Relaxed structures from a DFT study of these cases:
- the reaction MoF6 → MoF5* + F* (with one of the surface's O pulled off it and onto the Mo in the product's settled form) on amorphous Ta2O5 with 4.7 OH per nm²
- the reaction O-H* + MoF6 → O-MoF5* + HF on amorphous Ta2O5 with 4.7 OH per nm²
- MoF6 adsorbed on amorphous Ta2O5 with 4.7 OH per nm²

They can include metastable forms and reference structures, such as a clean host or a free molecule. Learned potentials proposed many of the starting structures, and made any amorphous part.

A slab (F5H11MoO66Ta24), relaxed in r2SCAN+rVV10 with the first 49 atoms held:
107
Lattice="11.1278 0 0 -0.443 11.4116 0 0 0 30" pbc="T T F"
H 3.724 9.519 6
H 2.882 7.387 6.176
O 2.842 9.295 6.318
O 2.924 6.495 6.567
H 0.595 9.244 6.573
H 1.854 0.684 7.546
O 0.745 9.534 7.479
H 6.773 5.905 7.679
O 9.882 7.999 7.74
O 7.698 6.181 7.752
O 4.599 10.291 7.785
O 2.536 0.328 8.125
O 4.84 5.154 8.054
Ta 2.679 9.712 8.248
Ta 3.183 6.081 8.387
O 7.596 0.341 8.471
O 9.711 10.951 8.577
H 5.228 4.593 8.747
O 1.61 5.16 8.701
O 10.525 2.332 8.774
O 10.202 5.142 8.752
Ta 9.133 6.652 8.841
O 3.209 7.957 8.753
Ta 5.841 0.005 9.033
O 1.934 2.64 8.963
Ta 10.502 9.309 9.037
O 4.866 1.625 9.154
Ta 9.224 1.087 9.33
Ta 0.371 3.85 9.551
O 7.918 2.576 9.663
O 1.227 9.525 9.707
Ta 3.028 1.444 9.814
O 8.508 8.423 9.819
O 3.427 10.754 9.916
O -0.254 7.551 10.129
O 3.652 5.793 10.381
O 8.093 5.995 10.474
O 5.946 4.169 10.618
O 5.814 10.594 10.649
Ta 7.89 4.029 10.814
O 9.86 3.814 10.904
O 9.649 0.663 11.041
O 5.704 8.032 10.97
O 10.435 9.963 11.014
O 1.763 1.004 11.234
O 3.557 2.826 11.165
O 1.224 3.877 11.188
Ta 7.494 7.897 11.373
O 2.809 8.551 11.393
Ta 0.799 8.467 11.547
Ta 4.33 4.611 11.554
Ta 4.37 9.513 11.572
Ta 0.209 0.017 12.23
O -0.047 2.038 12.54
O 1.336 6.799 12.461
O 7.716 9.383 12.48
O 3.794 11.126 12.549
O 8.005 3.54 12.595
Ta 1.956 2.703 12.717
O 1.017 10.018 12.691
O 10.294 8.066 12.759
O 5.386 5.52 12.862
Ta 10.037 3.593 12.994
O 2.934 4.587 12.982
O 10.021 5.43 12.969
O 7.729 6.811 12.986
O 4.805 8.876 13.314
O 3.565 2.219 13.635
O 9.694 11.103 13.692
O 1.584 0.871 13.787
O 0.801 3.898 13.862
Ta 1.727 5.852 13.998
Ta 3.428 0.308 14.098
Ta 9.649 6.987 14.112
Ta 8.181 10.16 14.195
O 6.705 11.298 14.212
Ta 6.526 5.9 14.316
O 9.404 3.125 14.748
O 3.002 6.993 14.676
O 2.855 9.948 14.933
O 0.151 6.578 14.958
O 8.675 8.459 14.954
O 8.348 5.63 15.124
Ta 4.176 8.587 15.098
O 6.285 4.229 15.226
O 5.661 7.148 15.27
O 4.716 0.744 15.472
Ta 7.976 3.648 15.871
O 2.187 4.765 15.904
O 5.397 9.718 15.942
Ta 6.429 0.193 16.079
H 1.609 4.035 16.148
O 7.312 1.934 16.186
O 7.978 10.702 16.184
H 2.541 5.173 16.721
H 8.221 10.095 16.889
O 3.671 8.017 17.072
O 8.56 4.121 17.582
O 6.252 0.034 17.951
F 5.569 6.528 18.095
H 8.242 4.743 18.241
F 3.085 5.734 18.214
H 5.59 10.688 18.505
Mo 3.995 7.346 18.662
F 4.947 8.855 19.201
F 2.442 7.979 19.415
F 4.383 6.571 20.322

A slab (F5H11MoO66Ta24), relaxed in r2SCAN+rVV10 with the first 49 atoms held:
107
Lattice="11.1278 0 0 -0.443 11.4116 0 0 0 30" pbc="T T F"
H 3.724 9.519 6
H 2.882 7.387 6.176
O 2.842 9.295 6.318
O 2.924 6.495 6.567
H 0.595 9.244 6.573
H 1.854 0.684 7.546
O 0.745 9.534 7.479
H 6.773 5.905 7.679
O 9.882 7.999 7.74
O 7.698 6.181 7.752
O 4.599 10.292 7.785
O 2.536 0.328 8.125
O 4.84 5.154 8.054
Ta 2.679 9.712 8.248
Ta 3.183 6.081 8.387
O 7.596 0.341 8.471
O 9.711 10.951 8.577
H 5.228 4.592 8.747
O 1.61 5.16 8.701
O 10.525 2.332 8.774
O 10.202 5.142 8.752
Ta 9.133 6.652 8.841
O 3.209 7.957 8.753
Ta 5.841 0.005 9.033
O 1.934 2.64 8.963
Ta 10.502 9.309 9.037
O 4.866 1.625 9.154
Ta 9.224 1.087 9.33
Ta 0.372 3.85 9.551
O 7.918 2.576 9.663
O 1.227 9.526 9.707
Ta 3.028 1.444 9.814
O 8.508 8.423 9.819
O 3.427 10.754 9.916
O -0.254 7.551 10.129
O 3.652 5.792 10.381
O 8.093 5.994 10.474
O 5.946 4.169 10.618
O 5.814 10.594 10.649
Ta 7.89 4.029 10.814
O 9.86 3.814 10.904
O 9.649 0.663 11.041
O 5.704 8.032 10.97
O 10.435 9.963 11.014
O 1.763 1.004 11.234
O 3.557 2.826 11.165
O 1.224 3.877 11.188
Ta 7.494 7.897 11.373
O 2.809 8.551 11.393
Ta 0.799 8.466 11.548
Ta 4.33 4.611 11.554
Ta 4.369 9.514 11.572
Ta 0.209 0.017 12.229
O -0.048 2.039 12.541
O 1.337 6.799 12.462
O 7.716 9.382 12.481
O 3.792 11.127 12.549
O 8.005 3.541 12.596
Ta 1.955 2.704 12.718
O 1.017 10.018 12.691
O 10.296 8.066 12.76
O 5.387 5.519 12.861
Ta 10.037 3.594 12.997
O 2.934 4.587 12.982
O 10.022 5.43 12.968
O 7.731 6.81 12.985
O 4.804 8.88 13.314
O 3.564 2.22 13.636
O 9.694 11.102 13.691
O 1.584 0.871 13.786
O 0.801 3.899 13.863
Ta 1.73 5.852 13.999
Ta 3.428 0.308 14.099
Ta 9.651 6.986 14.113
Ta 8.182 10.16 14.195
O 6.706 11.299 14.212
Ta 6.528 5.9 14.312
O 3.002 6.995 14.678
O 9.404 3.13 14.752
O 2.855 9.95 14.938
O 0.153 6.575 14.959
O 8.677 8.459 14.954
O 8.349 5.631 15.124
Ta 4.178 8.589 15.099
O 6.283 4.231 15.227
O 5.665 7.153 15.259
O 4.717 0.746 15.472
Ta 7.972 3.653 15.874
O 2.205 4.761 15.896
O 5.398 9.72 15.941
Ta 6.431 0.196 16.078
H 1.641 4.023 16.15
O 7.313 1.936 16.186
O 7.979 10.702 16.183
H 2.6 5.15 16.704
H 8.223 10.095 16.888
O 3.704 7.995 17.076
O 8.535 4.131 17.59
O 6.256 0.034 17.95
F 5.673 6.55 18.042
H 8.202 4.759 18.237
F 3.214 5.676 18.182
H 5.6 10.686 18.504
Mo 4.082 7.307 18.646
F 4.997 8.834 19.198
F 2.526 7.878 19.443
F 4.523 6.505 20.282

A slab (H12O66Ta24), relaxed in r2SCAN+rVV10 with the first 49 atoms held:
102
Lattice="11.1278 0 0 -0.443 11.4116 0 0 0 30" pbc="T T F"
H 3.724 9.519 6
H 2.882 7.387 6.176
O 2.842 9.295 6.318
O 2.924 6.495 6.567
H 0.595 9.244 6.573
H 1.854 0.684 7.546
O 0.745 9.534 7.479
H 6.773 5.905 7.679
O 9.882 7.999 7.74
O 7.698 6.181 7.752
O 4.599 10.292 7.785
O 2.536 0.328 8.125
O 4.84 5.154 8.054
Ta 2.679 9.712 8.248
Ta 3.183 6.081 8.387
O 7.596 0.341 8.471
O 9.711 10.951 8.577
H 5.228 4.592 8.747
O 1.61 5.16 8.701
O 10.525 2.332 8.774
O 10.202 5.142 8.752
Ta 9.133 6.652 8.841
O 3.209 7.957 8.753
Ta 5.841 0.005 9.033
O 1.934 2.64 8.963
Ta 10.502 9.309 9.037
O 4.866 1.625 9.154
Ta 9.224 1.087 9.33
Ta 0.372 3.85 9.551
O 7.918 2.576 9.663
O 1.227 9.526 9.707
Ta 3.028 1.444 9.814
O 8.508 8.423 9.819
O 3.427 10.754 9.916
O -0.254 7.551 10.128
O 3.652 5.792 10.381
O 8.093 5.994 10.474
O 5.946 4.169 10.618
O 5.814 10.594 10.649
Ta 7.89 4.029 10.814
O 9.86 3.814 10.904
O 9.649 0.663 11.041
O 5.704 8.032 10.97
O 10.435 9.963 11.014
O 1.763 1.004 11.234
O 3.557 2.826 11.165
O 1.224 3.877 11.188
Ta 7.494 7.897 11.373
O 2.809 8.551 11.393
Ta 0.81 8.428 11.545
Ta 4.328 4.612 11.552
Ta 4.378 9.511 11.611
Ta -0.208 11.404 12.217
O 1.215 6.761 12.404
O 7.699 9.409 12.468
O 3.764 11.202 12.512
O -0.041 2.03 12.562
O 8.01 3.507 12.584
Ta 1.954 2.714 12.717
O 10.197 8.1 12.71
O 0.992 9.982 12.725
O 5.372 5.518 12.887
Ta 10.043 3.594 12.972
O 2.921 4.593 12.953
O 9.955 5.432 12.996
O 7.693 6.826 13.001
O 4.824 8.995 13.341
O 3.572 2.277 13.68
O 9.698 11.111 13.692
O 1.625 0.869 13.769
O 0.791 3.924 13.841
Ta 1.747 5.84 14.013
Ta 3.472 0.367 14.081
Ta 9.65 7.024 14.082
O 3.077 7.146 14.209
Ta 8.192 10.16 14.16
Ta 6.486 5.956 14.327
O 6.701 11.308 14.254
O 9.393 3.174 14.745
O 0.147 6.67 14.913
O 8.653 8.492 14.971
O 2.898 10.06 15.009
Ta 3.998 8.526 15.143
O 8.331 5.689 15.165
O 6.29 4.29 15.26
O 5.666 7.248 15.277
O 4.822 0.781 15.467
O 2.317 5.29 15.826
Ta 8.02 3.77 15.873
Ta 6.524 0.348 16.079
O 5.423 9.686 16.123
O 7.995 10.759 16.178
O 7.362 2.04 16.275
H 1.83 4.629 16.325
H 6.101 9.091 16.465
H 2.977 6.877 16.762
O 3.336 7.786 16.762
H 8.41 10.333 16.931
O 8.599 4.247 17.604
H 8.908 5.111 17.884
O 6.329 0.132 17.971
H 5.457 10.817 18.427

A slab (F6H12MoO66Ta24), relaxed in r2SCAN+rVV10 with the first 49 atoms held:
109
Lattice="11.1278 0 0 -0.443 11.4116 0 0 0 30" pbc="T T F"
H 3.724 9.519 6
H 2.882 7.387 6.176
O 2.842 9.295 6.318
O 2.924 6.495 6.567
H 0.595 9.244 6.573
H 1.854 0.684 7.546
O 0.745 9.534 7.479
H 6.773 5.905 7.679
O 9.882 7.999 7.74
O 7.698 6.181 7.752
O 4.599 10.292 7.785
O 2.536 0.328 8.125
O 4.84 5.154 8.054
Ta 2.679 9.712 8.248
Ta 3.183 6.081 8.387
O 7.596 0.341 8.471
O 9.711 10.951 8.577
H 5.228 4.592 8.747
O 1.61 5.16 8.701
O 10.525 2.332 8.774
O 10.202 5.142 8.752
Ta 9.133 6.652 8.841
O 3.209 7.957 8.753
Ta 5.841 0.005 9.033
O 1.934 2.64 8.963
Ta 10.502 9.309 9.037
O 4.866 1.625 9.154
Ta 9.224 1.087 9.33
Ta 0.372 3.85 9.551
O 7.918 2.576 9.663
O 1.227 9.526 9.707
Ta 3.028 1.444 9.814
O 8.508 8.423 9.819
O 3.427 10.754 9.916
O -0.254 7.551 10.128
O 3.652 5.792 10.381
O 8.093 5.994 10.474
O 5.946 4.169 10.618
O 5.814 10.594 10.649
Ta 7.89 4.029 10.814
O 9.86 3.814 10.904
O 9.649 0.663 11.041
O 5.704 8.032 10.97
O 10.435 9.963 11.014
O 1.763 1.004 11.234
O 3.557 2.826 11.165
O 1.224 3.877 11.188
Ta 7.494 7.897 11.373
O 2.809 8.551 11.393
Ta 4.309 4.591 11.546
Ta 0.83 8.427 11.551
Ta 4.352 9.569 11.658
Ta -0.21 11.395 12.219
O -0.052 2.018 12.506
O 1.263 6.77 12.451
O 7.739 9.37 12.478
O 8.02 3.518 12.589
O 3.696 11.16 12.641
Ta 1.959 2.684 12.716
O 0.993 9.967 12.724
O 10.25 8.086 12.769
Ta 10.076 3.586 12.911
O 2.917 4.601 12.942
O 5.393 5.334 12.981
O 9.927 5.431 13.007
O 7.68 6.802 13.029
O 4.85 8.97 13.357
O 1.594 0.874 13.692
O 3.549 2.287 13.729
O 9.708 11.077 13.678
O 0.767 3.91 13.787
Ta 1.737 5.804 14.052
Ta 9.678 7.008 14.104
Ta 3.397 0.38 14.246
Ta 8.224 10.13 14.212
O 6.714 11.255 14.2
Ta 6.532 5.915 14.318
O 3.036 7.122 14.402
O 9.479 3.014 14.693
O 0.156 6.591 14.964
O 8.632 8.413 14.975
O 2.955 9.999 14.989
O 8.298 5.536 15.208
Ta 4.076 8.499 15.162
H 5.598 3.541 15.328
O 5.649 7.126 15.287
O 6.313 4.193 15.395
O 4.917 0.795 15.455
F 2.317 4.975 15.67
Ta 8.292 3.649 15.911
Ta 6.609 0.287 16.038
O 5.671 9.645 15.987
F 2.312 0.839 16.133
O 8.163 10.861 16.123
O 7.392 2.037 16.189
H 9.012 10.976 16.609
H 5.86 9.241 16.842
F 10.658 11.137 16.811
O 3.58 8.199 16.971
F 0.358 2.16 17.467
O 9.209 3.884 17.507
H 3.02 8.736 17.543
H 10.044 3.445 17.744
O 6.434 0.082 17.913
Mo 1.399 0.636 17.871
F 1.777 10.373 17.933
O 2.599 1.495 18.654
H 6.388 11.111 18.694
F 0.374 0.252 19.347

A slab (F6H12MoO66Ta24), relaxed in r2SCAN+rVV10 with the first 49 atoms held:
109
Lattice="11.1278 0 0 -0.443 11.4116 0 0 0 30" pbc="T T F"
H 3.724 9.519 6
H 2.882 7.387 6.176
O 2.842 9.295 6.318
O 2.924 6.495 6.567
H 0.595 9.244 6.573
H 1.854 0.684 7.546
O 0.745 9.534 7.479
H 6.773 5.905 7.679
O 9.882 7.999 7.74
O 7.698 6.181 7.752
O 4.599 10.291 7.785
O 2.536 0.328 8.125
O 4.84 5.154 8.054
Ta 2.679 9.712 8.248
Ta 3.183 6.081 8.387
O 7.596 0.341 8.471
O 9.711 10.951 8.577
H 5.228 4.593 8.747
O 1.61 5.16 8.701
O 10.525 2.332 8.774
O 10.202 5.142 8.752
Ta 9.133 6.652 8.841
O 3.209 7.957 8.753
Ta 5.841 0.005 9.033
O 1.934 2.64 8.963
Ta 10.502 9.309 9.037
O 4.866 1.625 9.154
Ta 9.224 1.087 9.33
Ta 0.371 3.85 9.551
O 7.918 2.576 9.663
O 1.227 9.525 9.707
Ta 3.028 1.444 9.814
O 8.508 8.423 9.819
O 3.427 10.754 9.916
O -0.254 7.551 10.129
O 3.652 5.793 10.381
O 8.093 5.995 10.474
O 5.946 4.169 10.618
O 5.814 10.594 10.649
Ta 7.89 4.029 10.814
O 9.86 3.814 10.904
O 9.649 0.663 11.041
O 5.704 8.032 10.97
O 10.435 9.963 11.014
O 1.763 1.004 11.234
O 3.557 2.826 11.165
O 1.224 3.877 11.188
Ta 7.494 7.897 11.373
O 2.809 8.551 11.393
Ta 4.326 4.606 11.547
Ta 0.801 8.463 11.543
Ta 4.371 9.517 11.573
Ta 0.221 0.014 12.228
O 1.316 6.774 12.439
O 7.696 9.382 12.496
O 3.788 11.168 12.528
O -0.048 2.042 12.57
O 8.005 3.54 12.6
Ta 1.954 2.713 12.722
O 10.291 8.063 12.749
O 1.013 10.007 12.697
O 5.405 5.5 12.837
Ta 10.013 3.589 13.023
O 2.932 4.602 12.971
O 10.032 5.419 12.998
O 7.755 6.802 12.975
O 4.798 8.938 13.308
O 3.575 2.261 13.661
O 9.706 11.084 13.687
O 1.622 0.872 13.773
O 0.818 3.902 13.884
Ta 1.694 5.838 13.984
Ta 3.482 0.355 14.092
Ta 9.645 7.012 14.12
O 7.223 0.013 14.221
Ta 8.175 10.183 14.197
Ta 6.54 5.886 14.282
O 2.973 7.065 14.585
O 9.401 3.178 14.797
O 0.155 6.592 14.955
O 8.69 8.483 14.96
O 2.908 10.006 14.981
O 8.355 5.667 15.137
O 5.651 7.175 15.124
Ta 4.103 8.549 15.082
O 6.316 4.216 15.213
O 4.824 0.763 15.433
O 5.629 9.665 15.819
Ta 7.995 3.75 15.941
O 2.328 4.901 15.897
Ta 6.536 0.312 16.093
H 1.886 4.119 16.24
O 8.033 10.754 16.193
O 7.372 2.008 16.334
H 2.845 5.315 16.64
H 6.008 9.125 16.593
H 8.256 10.145 16.907
O 3.947 8.019 16.986
O 8.491 4.317 17.645
F 5.862 5.983 17.625
F 6.388 8.273 17.701
O 5.761 11.319 17.879
F 3.595 5.777 17.985
H 8.061 4.979 18.201
H 5.477 10.559 18.423
Mo 4.764 7.296 18.45
F 4.702 9.104 19.113
F 5.972 6.99 19.832
F 3.497 7.212 19.779

A slab (H12O66Ta24), relaxed in r2SCAN+rVV10 with the first 49 atoms held:
102
Lattice="11.1278 0 0 -0.443 11.4116 0 0 0 30" pbc="T T F"
H 3.724 9.519 6
H 2.882 7.387 6.176
O 2.842 9.295 6.318
O 2.924 6.495 6.567
H 0.595 9.244 6.573
H 1.854 0.684 7.546
O 0.745 9.534 7.479
H 6.773 5.905 7.679
O 9.882 7.999 7.74
O 7.698 6.181 7.752
O 4.599 10.291 7.785
O 2.536 0.328 8.125
O 4.84 5.154 8.054
Ta 2.679 9.712 8.248
Ta 3.183 6.081 8.387
O 7.596 0.341 8.471
O 9.711 10.951 8.577
H 5.228 4.593 8.747
O 1.61 5.16 8.701
O 10.525 2.332 8.774
O 10.202 5.142 8.752
Ta 9.133 6.652 8.841
O 3.209 7.957 8.753
Ta 5.841 0.005 9.033
O 1.934 2.64 8.963
Ta 10.502 9.309 9.037
O 4.866 1.625 9.154
Ta 9.224 1.087 9.33
Ta 0.371 3.85 9.551
O 7.918 2.576 9.663
O 1.227 9.525 9.707
Ta 3.028 1.444 9.814
O 8.508 8.423 9.819
O 3.427 10.754 9.916
O -0.254 7.551 10.129
O 3.652 5.793 10.381
O 8.093 5.995 10.474
O 5.946 4.169 10.618
O 5.814 10.594 10.649
Ta 7.89 4.029 10.814
O 9.86 3.814 10.904
O 9.649 0.663 11.041
O 5.704 8.032 10.97
O 10.435 9.963 11.014
O 1.763 1.004 11.234
O 3.557 2.826 11.165
O 1.224 3.877 11.188
Ta 7.494 7.897 11.373
O 2.809 8.551 11.393
Ta 4.335 4.612 11.547
Ta 0.832 8.477 11.513
Ta 4.396 9.506 11.647
Ta 0.222 0.012 12.223
O 1.211 6.717 12.308
O 7.728 9.407 12.461
O 3.735 11.205 12.51
O -0.049 2.039 12.555
O 8.014 3.521 12.589
Ta 1.961 2.696 12.726
O 10.262 8.105 12.739
O 1.005 10.004 12.713
O 5.386 5.524 12.874
Ta 10.049 3.604 12.976
O 2.944 4.574 12.971
O 9.973 5.444 12.986
O 7.719 6.835 13.004
O 4.839 9.002 13.337
O 3.537 2.241 13.703
O 9.688 11.115 13.693
O 1.582 0.86 13.765
O 0.808 3.931 13.852
Ta 1.726 5.877 13.87
Ta 3.421 0.297 14.089
Ta 9.667 7.028 14.083
O 3.073 7.115 14.131
Ta 8.187 10.155 14.163
O 6.683 11.279 14.239
Ta 6.493 5.968 14.321
O 9.405 3.176 14.745
O 0.182 6.643 14.898
O 8.666 8.486 14.969
O 2.851 10.023 15.024
O 6.282 4.295 15.242
O 8.332 5.685 15.164
O 5.654 7.233 15.286
Ta 3.941 8.454 15.251
O 4.784 0.743 15.453
Ta 8.003 3.755 15.853
O 2.379 5.412 15.925
Ta 6.486 0.324 16.057
O 7.336 2.02 16.197
O 5.387 9.68 16.157
O 7.969 10.743 16.175
H 2.733 6.292 16.369
H 1.743 5.009 16.524
H 6.07 9.097 16.507
O 3.257 7.658 16.694
H 8.388 10.336 16.936
O 8.57 4.182 17.6
O 6.331 0.184 17.963
H 8.628 5.048 18.007
H 5.455 10.893 18.451
